Relaxed point defects in AlSiCN (P3m1)

Each is one defect in a periodic cell, named by the atoms that it adds and removes. Nearby atoms may have rearranged, and its site needn't be the most stable one. Unless it was free, the lattice is the bulk crystal's, which may come from another functional.

One interstitial As atom (Al16AsC16N16Si16, charge -3), loosely relaxed in r2SCAN:
65
Lattice="7.7269 2.6767 -5.0218 -1.5454 8.03 -5.0218 7.7269 2.6767 5.0218" pbc="T T T"
Si 7.615 9.675 -7.773
Si 4.642 9.811 -7.586
C 6.199 10.695 -7.084
C 7.686 7.99 -7.035
C 4.68 8.065 -6.999
As 9.212 11.261 -6.263
Al 12.264 10.716 -5.053
Al 6.161 5.364 -5.031
Al 9.229 5.423 -4.996
Al 4.716 8.064 -5.041
Al 7.722 8.085 -5.042
Al 10.822 8.071 -5.025
Al 1.545 8.01 -4.721
N 3.276 7.043 -4.532
N -0.179 7.069 -4.546
N 4.664 4.411 -4.369
N 7.708 4.478 -4.365
N 6.224 7.139 -4.379
N 9.256 7.227 -4.394
N 4.673 9.845 -4.374
N 12.303 12.483 -4.357
N 7.629 9.755 -4.198
N 10.892 9.755 -4.184
Al 9.264 10.71 -4.165
C 1.554 7.589 -2.783
Si 3.209 6.978 -2.735
Si 4.66 4.433 -2.569
Si 7.725 4.478 -2.553
Si 10.802 4.964 -2.642
Si 6.16 7.126 -2.583
Si 9.25 7.24 -2.597
Si 12.352 7.206 -2.602
Si 4.612 9.834 -2.566
Si 13.892 9.824 -2.586
Si 1.525 4.468 -2.548
Si 3.067 1.892 -2.398
Si 7.618 9.811 -2.43
Si 10.887 9.796 -2.401
C 3.123 5.276 -2.001
C 6.17 5.352 -2.018
C 9.158 5.524 -2.042
C 12.445 5.495 -2.038
C 4.603 8.016 -2.046
C 7.682 8.036 -1.983
C 10.807 8.029 -1.971
C 13.888 8.072 -2.009
C 9.25 10.73 -2.026
C 1.483 2.707 -1.929
C 4.68 2.679 -1.932
Al 4.68 2.723 0.024
Al 7.835 2.72 -0.048
Al 9.273 5.315 -0.027
Al 12.319 5.285 -0.041
Al 6.186 5.372 -0.027
Al 15.348 5.373 -0.018
Al 7.683 7.979 -0.037
Al 10.841 7.951 -0.022
N 3.084 1.912 0.631
N 4.651 4.516 0.627
N 6.136 7.137 0.633
N 7.715 4.486 0.67
N 9.249 7.144 0.662
N 10.797 4.651 0.882
Si 7.706 4.482 2.477
C 7.661 2.722 3.05

One interstitial As atom (Al16AsC16N16Si16, charge -1), loosely relaxed in r2SCAN:
65
Lattice="7.7269 2.6767 -5.0218 -1.5454 8.03 -5.0218 7.7269 2.6767 5.0218" pbc="T T T"
Si 7.6 9.764 -7.742
Si 4.57 9.826 -7.611
C 7.672 7.985 -7.136
C 4.672 8.067 -6.989
As 8.769 10.499 -6.025
Al 7.775 8.167 -5.086
Al 6.271 10.728 -5.081
Al 6.17 5.393 -5.042
Al 9.206 5.449 -5.035
Al 4.714 8.075 -5.035
Al 10.768 8.13 -5.044
Al 12.322 10.696 -5.034
Al 1.53 8.048 -4.858
N -0.133 7.081 -4.512
N 3.211 7.079 -4.539
N 4.663 4.452 -4.381
N 7.705 4.497 -4.391
N 6.235 7.17 -4.386
N 9.253 7.216 -4.375
N 4.645 9.853 -4.381
N 12.285 12.469 -4.392
N 10.941 9.784 -4.153
N 7.577 9.773 -4.075
Al 9.33 10.755 -4.006
Si 10.811 4.545 -2.751
C 1.619 8.087 -2.774
Si 3.158 7.13 -2.747
Si 1.511 4.47 -2.608
Si 4.64 4.48 -2.58
Si 7.696 4.474 -2.601
Si 6.193 7.148 -2.582
Si 12.336 7.138 -2.581
Si 9.244 7.16 -2.572
Si 4.611 9.831 -2.585
Si 13.875 9.792 -2.605
Si 3.064 1.94 -2.386
Si 7.601 9.775 -2.355
Si 10.915 9.762 -2.394
C 7.627 2.693 -2.117
C 3.074 5.387 -2.057
C 9.266 5.354 -2.065
C 1.465 2.727 -1.965
C 4.649 2.734 -1.953
C 12.322 5.349 -2.033
C 6.168 5.374 -2.02
C 4.623 8.034 -2.035
C 10.801 7.981 -1.966
C 13.862 8.03 -2.016
C 9.26 10.731 -1.974
C 7.71 7.985 -1.932
Al 4.672 2.749 -0.01
Al 9.309 5.26 -0.036
Al 12.316 5.343 -0.009
Al 6.166 5.352 -0.02
Al 15.353 5.382 0.017
Al 7.699 7.957 0.011
Al 10.828 7.964 -0.012
N 3.067 1.945 0.484
N 4.611 4.508 0.642
N 7.715 4.469 0.645
N 6.134 7.116 0.623
N 9.272 7.101 0.623
N 10.835 4.616 0.878
Si 7.69 4.472 2.458
C 7.636 2.72 3.092

One interstitial As atom (Al16AsC16N16Si16, charge +1), loosely relaxed in r2SCAN:
65
Lattice="7.7269 2.6767 -5.0218 -1.5454 8.03 -5.0218 7.7269 2.6767 5.0218" pbc="T T T"
Si 7.612 9.765 -7.818
Si 4.602 9.82 -7.606
C 7.726 8.073 -7.06
C 4.689 8.064 -6.978
As 8.608 11.071 -5.891
Al 6.172 5.374 -5.035
Al 9.219 5.413 -5.036
Al 1.536 8.034 -4.969
Al 7.726 8.042 -5.035
Al 4.682 8.06 -5.015
N -0.089 7.098 -4.55
N 3.14 7.121 -4.462
N 4.658 4.474 -4.367
N 7.711 4.476 -4.392
N 6.197 7.14 -4.376
N 9.278 7.186 -4.385
N 4.648 9.836 -4.378
N 12.318 12.478 -4.391
N 7.645 9.743 -4.255
N 10.997 9.728 -4.196
Al 9.486 10.723 -4.014
Si 10.816 4.584 -2.773
Si 3.131 7.122 -2.663
Si 1.532 4.489 -2.582
Si 4.653 4.488 -2.567
Si 7.704 4.479 -2.602
Si 6.181 7.135 -2.577
Si 12.369 7.14 -2.568
Si 9.266 7.174 -2.584
C 1.506 8.024 -2.559
Si 4.626 9.823 -2.585
Si 13.917 9.823 -2.573
Si 7.642 9.784 -2.467
Si 3.08 1.946 -2.413
Si 10.974 9.73 -2.409
C 7.69 2.675 -2.094
C 9.272 5.384 -2.075
C 1.483 2.73 -1.966
C 4.673 2.731 -1.961
C 12.339 5.34 -2.031
C 3.084 5.38 -2.018
C 6.183 5.372 -2.001
C 4.619 8.036 -2.022
C 7.716 8.008 -1.996
C 10.824 7.978 -1.951
C 13.894 8.046 -2.005
C 9.293 10.721 -2.035
Al 4.691 2.726 -0.019
Al 7.742 2.708 -0.034
Al 9.272 5.339 -0.006
Al 3.105 5.375 -0.003
Al 6.176 5.368 0.001
Al 12.35 5.376 -0.002
Al 15.378 5.379 -0.036
Al 4.643 8.023 -0.01
Al 7.717 7.976 -0.043
Al 10.825 7.992 0.015
N 3.092 1.872 0.497
N 7.71 4.484 0.65
N 6.188 7.143 0.648
N 9.262 7.14 0.643
N 4.641 4.472 0.656
N 10.85 4.659 0.855
Si 7.707 4.483 2.45
C 7.682 2.711 3.025

One interstitial As atom (Al16AsC16N16Si16, charge +3), loosely relaxed in r2SCAN:
65
Lattice="7.7269 2.6767 -5.0218 -1.5454 8.03 -5.0218 7.7269 2.6767 5.0218" pbc="T T T"
Al 6.141 10.651 -9.763
Si 4.62 9.792 -7.545
Si 7.746 9.779 -7.532
C 4.631 8.035 -6.979
C 7.728 8.002 -7.002
C 6.179 10.679 -7.033
C 9.293 10.676 -7.007
Al 6.176 10.672 -5.053
Al 3.11 5.343 -4.985
Al 6.167 5.367 -5.021
Al 4.66 8.027 -4.984
Al 7.731 7.986 -5.027
Al 10.808 8.016 -5.005
Al 9.298 10.666 -5.038
Al 12.353 10.695 -5.001
Al 1.617 7.976 -4.824
N 4.644 4.456 -4.357
N 6.195 7.135 -4.352
N 7.733 9.796 -4.405
N 7.632 4.463 -4.26
N 0.02 7.08 -4.308
N 3.147 7.108 -4.322
N 9.274 7.182 -4.303
N 4.66 9.821 -4.339
N 10.812 9.803 -4.327
N 12.325 12.454 -4.326
Al 9.285 5.364 -4.213
Si 7.727 9.732 -2.657
Si 1.545 4.491 -2.565
Si 4.634 4.474 -2.559
Si 6.176 7.139 -2.553
Si 12.35 7.153 -2.555
Si 13.895 9.828 -2.554
Si 7.636 4.443 -2.455
Si 10.919 4.425 -2.456
Si 3.125 7.119 -2.522
Si 9.277 7.223 -2.487
Si 4.628 9.815 -2.543
Si 10.858 9.809 -2.534
C 1.538 2.627 -2.291
C 9.28 5.353 -2.081
C 4.638 2.687 -2
C 3.086 5.337 -1.979
C 6.139 5.379 -1.969
C 12.41 5.385 -1.968
C 4.651 8.048 -1.973
C 7.713 8.037 -1.969
C 13.897 8.045 -2.018
C 9.229 10.759 -2.014
C 10.82 8.054 -1.95
As 1.52 1.144 -1.13
Al 4.656 2.691 0.016
Al 6.109 5.387 -0.018
Al 9.276 5.362 -0.034
Al 12.414 5.382 -0.016
Al 7.715 8.009 0.027
N 7.68 4.459 0.506
N 10.859 4.452 0.528
N 9.278 7.126 0.646
N 4.616 4.463 0.671
N 6.167 7.144 0.671
N 3.202 1.773 0.766
Si 7.597 4.529 2.232
Si 10.937 4.516 2.258
C 7.782 2.747 2.986

One interstitial As atom (Al16AsC16N16Si16, charge +5), loosely relaxed in r2SCAN:
65
Lattice="7.7269 2.6767 -5.0218 -1.5454 8.03 -5.0218 7.7269 2.6767 5.0218" pbc="T T T"
Al 6.142 10.633 -9.279
Si 4.554 9.761 -7.515
Si 7.807 9.767 -7.499
C 6.179 10.681 -7.119
C 4.625 8.025 -6.956
C 7.726 8.002 -7.016
C 9.315 10.684 -6.999
Al 6.172 10.68 -5.085
Al 3.126 5.329 -4.969
Al 6.178 5.359 -5.04
Al 4.678 8.017 -4.969
Al 7.732 7.988 -5.042
Al 10.814 8.042 -5.004
Al 9.304 10.691 -5.031
Al 12.353 10.707 -5.004
Al 1.671 7.96 -4.83
N 7.733 9.802 -4.452
N 4.669 4.445 -4.362
N 6.215 7.122 -4.362
N 4.663 9.828 -4.353
N 7.724 4.466 -4.332
N 0.064 7.116 -4.316
N 3.173 7.093 -4.314
N 9.28 7.225 -4.307
N 10.8 9.827 -4.295
N 12.295 12.446 -4.309
Al 9.318 5.43 -4.247
Si 7.728 9.706 -2.712
Si 1.55 4.496 -2.552
Si 4.634 4.463 -2.568
Si 6.182 7.143 -2.568
Si 12.345 7.151 -2.566
Si 4.609 9.797 -2.552
Si 13.892 9.828 -2.566
Si 10.901 4.418 -2.476
Si 3.142 7.112 -2.517
Si 9.28 7.242 -2.491
Si 10.881 9.782 -2.516
Si 7.684 4.489 -2.436
C 1.513 2.6 -2.204
C 9.297 5.373 -2.096
C 4.62 2.688 -1.977
C 3.095 5.333 -1.975
C 6.161 5.368 -2.013
C 12.388 5.373 -1.995
C 4.66 8.042 -1.975
C 7.711 8.044 -1.976
C 13.897 8.039 -2.031
C 9.15 10.78 -1.962
C 10.819 8.049 -1.933
As 1.354 1.01 -1.163
Al 9.292 5.379 -0.062
Al 4.644 2.696 0.022
Al 6.103 5.402 -0.037
Al 12.404 5.375 -0.02
Al 7.717 8.018 0.022
N 7.695 4.482 0.461
N 10.835 4.467 0.569
N 3.142 1.745 0.705
N 4.616 4.47 0.664
N 9.276 7.113 0.669
N 6.166 7.155 0.664
Si 7.575 4.551 2.182
Si 10.917 4.519 2.307
C 7.779 2.749 2.822

One interstitial As atom (Al16AsC16N16Si16, charge -2, atomic moments summing to 0.2 μB), loosely relaxed in r2SCAN:
65
Lattice="7.7269 2.6767 -5.0218 -1.5454 8.03 -5.0218 7.7269 2.6767 5.0218" pbc="T T T"
Si 7.582 9.749 -7.749
Si 4.576 9.818 -7.615
C 7.67 7.984 -7.134
C 4.672 8.068 -6.989
As 8.76 10.515 -6.045
Al 7.778 8.17 -5.093
Al 6.274 10.732 -5.086
Al 6.168 5.393 -5.04
Al 9.206 5.452 -5.03
Al 4.713 8.075 -5.035
Al 10.766 8.127 -5.044
Al 12.317 10.696 -5.036
Al 1.533 8.044 -4.859
N -0.131 7.079 -4.518
N 3.214 7.076 -4.532
N 4.661 4.447 -4.385
N 7.704 4.494 -4.382
N 6.236 7.17 -4.389
N 9.249 7.218 -4.371
N 4.647 9.854 -4.375
N 12.28 12.467 -4.391
N 7.577 9.769 -4.077
N 10.938 9.781 -4.147
Al 9.326 10.755 -4.01
Si 10.815 4.566 -2.754
C 1.627 8.092 -2.778
Si 3.175 7.12 -2.743
Si 1.511 4.475 -2.592
Si 4.639 4.497 -2.584
Si 7.698 4.472 -2.581
Si 6.182 7.141 -2.587
Si 12.329 7.134 -2.587
Si 9.255 7.151 -2.573
Si 4.614 9.838 -2.569
Si 13.873 9.804 -2.61
Si 3.058 1.936 -2.389
Si 7.603 9.783 -2.357
Si 10.919 9.76 -2.381
C 7.626 2.686 -2.12
C 3.073 5.385 -2.051
C 9.267 5.355 -2.066
C 1.465 2.729 -1.959
C 4.648 2.737 -1.959
C 6.17 5.374 -2.019
C 12.33 5.355 -2.032
C 4.629 8.042 -2.033
C 10.802 7.98 -1.964
C 13.862 8.033 -2.018
C 9.262 10.731 -1.978
C 7.711 7.985 -1.939
Al 4.673 2.747 -0.014
Al 9.304 5.249 -0.041
Al 6.168 5.349 -0.023
Al 12.313 5.337 -0.014
Al 15.35 5.378 0.021
Al 7.699 7.955 0.007
Al 10.825 7.964 -0.01
N 3.069 1.944 0.479
N 4.611 4.506 0.637
N 6.132 7.114 0.619
N 9.27 7.097 0.63
N 7.711 4.467 0.653
N 10.832 4.618 0.878
Si 7.698 4.47 2.462
C 7.642 2.726 3.096

One interstitial As atom (Al16AsC16N16Si16, atomic moments summing to 0.6 μB), loosely relaxed in r2SCAN:
65
Lattice="7.7269 2.6767 -5.0218 -1.5454 8.03 -5.0218 7.7269 2.6767 5.0218" pbc="T T T"
Si 7.63 9.78 -7.792
Si 4.596 9.828 -7.61
C 7.726 8.072 -7.06
C 4.689 8.074 -6.98
As 8.733 11.015 -6.014
Al 6.169 5.375 -5.035
Al 9.216 5.438 -5.032
Al 4.701 8.07 -5.022
Al 7.734 8.093 -5.023
Al 10.829 8.073 -5.024
Al 12.346 10.696 -5.025
Al 1.539 8.048 -4.904
N -0.111 7.088 -4.541
N 3.187 7.096 -4.502
N 4.656 4.452 -4.372
N 7.709 4.486 -4.395
N 6.212 7.146 -4.372
N 9.272 7.218 -4.389
N 4.662 9.846 -4.379
N 12.307 12.472 -4.39
N 10.971 9.741 -4.174
N 7.624 9.752 -4.148
Al 9.38 10.658 -4.011
Si 10.812 4.581 -2.77
Si 3.154 7.116 -2.707
C 1.566 8.037 -2.727
Si 1.535 4.485 -2.586
Si 4.65 4.479 -2.569
Si 7.705 4.487 -2.606
Si 6.186 7.139 -2.57
Si 12.364 7.148 -2.572
Si 9.253 7.184 -2.586
Si 4.623 9.832 -2.585
Si 13.911 9.829 -2.573
Si 3.077 1.921 -2.4
Si 10.953 9.75 -2.395
Si 7.613 9.778 -2.4
C 7.679 2.686 -2.103
C 9.255 5.406 -2.1
C 1.483 2.733 -1.962
C 4.666 2.728 -1.96
C 3.088 5.384 -2.024
C 6.176 5.371 -2.006
C 12.338 5.352 -2.036
C 4.621 8.037 -2.024
C 7.71 7.999 -1.959
C 10.818 7.983 -1.958
C 13.892 8.053 -2.006
C 9.281 10.716 -1.993
Al 4.697 2.738 -0.018
Al 7.804 2.706 -0.043
Al 9.3 5.289 -0.043
Al 12.325 5.338 -0.001
Al 6.184 5.365 -0.002
Al 15.365 5.381 -0.01
Al 7.717 7.966 -0.017
Al 10.828 7.974 0
N 3.089 1.927 0.481
N 7.721 4.478 0.647
N 9.271 7.118 0.642
N 4.645 4.488 0.652
N 6.175 7.137 0.651
N 10.835 4.598 0.872
Si 7.71 4.485 2.454
C 7.66 2.723 3.061

One interstitial As atom (Al16AsC16N16Si16, charge +2, atomic moments summing to 0.6 μB), loosely relaxed in r2SCAN:
65
Lattice="7.7269 2.6767 -5.0218 -1.5454 8.03 -5.0218 7.7269 2.6767 5.0218" pbc="T T T"
Si 7.826 9.716 -7.807
Si 4.599 9.787 -7.659
C 6.217 10.699 -7.537
C 9.315 10.666 -7.101
C 4.647 8.046 -7.038
C 7.735 8.035 -7.046
Al 6.114 5.411 -5.056
Al 1.628 8.036 -5.052
Al 3.113 5.365 -5.034
Al -1.529 8.019 -5.008
Al 7.735 8.024 -5.021
Al 4.667 8.064 -5.039
Al 9.301 10.687 -4.999
N 7.717 4.537 -4.556
N 0.084 7.094 -4.535
N 4.637 4.461 -4.371
N 3.15 7.135 -4.39
N 9.288 7.122 -4.355
N 6.186 7.163 -4.371
N 10.832 9.801 -4.367
N 12.346 12.478 -4.439
N 7.784 9.738 -4.251
N 4.59 9.797 -4.294
Si 7.622 4.555 -2.834
Si 10.866 4.437 -2.615
Si 4.629 4.454 -2.575
Si 3.151 7.1 -2.592
Si 6.179 7.147 -2.574
Si 9.266 7.141 -2.562
Si 12.36 7.141 -2.57
Si 10.835 9.805 -2.568
Si 13.903 9.827 -2.581
Si 1.578 4.482 -2.548
Si 4.55 9.762 -2.475
Si 7.819 9.755 -2.46
C 1.597 2.708 -1.988
C 4.667 2.678 -2.007
C 9.223 5.248 -2.01
C 3.112 5.349 -1.991
C 6.176 5.351 -2.04
C 12.334 5.365 -1.983
C 4.646 8.005 -1.976
C 7.732 7.975 -1.981
C 10.81 8.009 -2.005
C 13.855 8.072 -1.971
C 9.316 10.714 -1.993
As 8.663 3.353 -1.053
Al 1.604 2.708 -0.036
Al 4.67 2.691 -0.013
Al 3.107 5.351 0.007
Al 6.177 5.369 -0.002
Al 12.354 5.366 -0.002
Al 4.637 8.008 -0.001
Al 7.743 7.971 -0.029
Al 9.305 5.414 0.165
N 3.112 1.788 0.631
N 4.652 4.459 0.648
N 6.185 7.15 0.643
N 10.845 4.46 0.67
N 9.306 7.179 0.668
N 7.693 4.639 0.843
Al 7.691 2.712 0.906
Si 10.85 4.457 2.473
Si 7.717 4.592 2.611
C 7.727 2.684 2.963

One interstitial As atom (Al16AsC16N16Si16, charge +4, atomic moments summing to 0.7 μB), loosely relaxed in r2SCAN:
65
Lattice="7.7269 2.6767 -5.0218 -1.5454 8.03 -5.0218 7.7269 2.6767 5.0218" pbc="T T T"
Si 7.733 9.712 -7.758
Si 4.618 9.804 -7.595
C 4.654 8.042 -7.022
C 7.71 8.04 -7.023
C 9.187 10.755 -7.037
Al 6.101 5.399 -5.075
Al 1.584 8.009 -5.052
Al 4.632 8.031 -5.029
Al 7.718 8.014 -5.021
Al 9.375 10.647 -4.875
N 7.693 4.482 -4.586
N 0.013 7.115 -4.478
N 4.616 4.465 -4.378
N 9.276 7.11 -4.378
N 6.168 7.153 -4.378
N 12.388 12.5 -4.38
N 3.086 7.141 -4.332
N 4.579 9.772 -4.33
N 7.792 9.764 -4.313
N 10.883 9.776 -4.342
Al 6.157 10.646 -4.279
Si 7.587 4.543 -2.863
Si 10.908 4.506 -2.733
Si 4.619 4.471 -2.583
Si 6.163 7.148 -2.583
Si 12.358 7.141 -2.586
Si 9.272 7.156 -2.571
Si 13.902 9.816 -2.586
Si 3.18 1.744 -2.5
Si 1.554 4.552 -2.516
Si 3.134 7.112 -2.545
Si 4.558 9.76 -2.515
Si 7.808 9.755 -2.497
Si 10.859 9.79 -2.545
C 7.778 2.745 -2.239
C 9.238 5.271 -2.227
C 1.567 2.691 -2.111
C 6.171 5.359 -2.057
C 6.179 10.681 -2.112
C 4.669 2.697 -2.005
C 3.093 5.369 -1.962
C 12.345 5.362 -2
C 4.623 8.02 -1.961
C 7.726 7.989 -2.004
C 10.815 8.008 -2
C 13.87 8.051 -2.011
C 9.312 10.684 -1.993
As 9.069 3.674 -1.163
Al 1.568 2.697 -0.08
Al 6.176 10.678 -0.079
Al 4.681 2.697 -0.037
Al 3.115 5.331 0.027
Al 6.17 5.359 -0.039
Al 12.373 5.369 0.001
Al 4.667 8.018 0.027
Al 7.732 7.979 -0.037
Al 10.815 8.035 -0.007
N 3.115 1.785 0.546
N 4.658 4.448 0.64
N 6.205 7.125 0.64
N 10.894 4.429 0.706
N 7.682 4.488 0.713
Al 9.314 5.405 0.721
N 9.281 7.209 0.692
Si 7.668 4.498 2.563
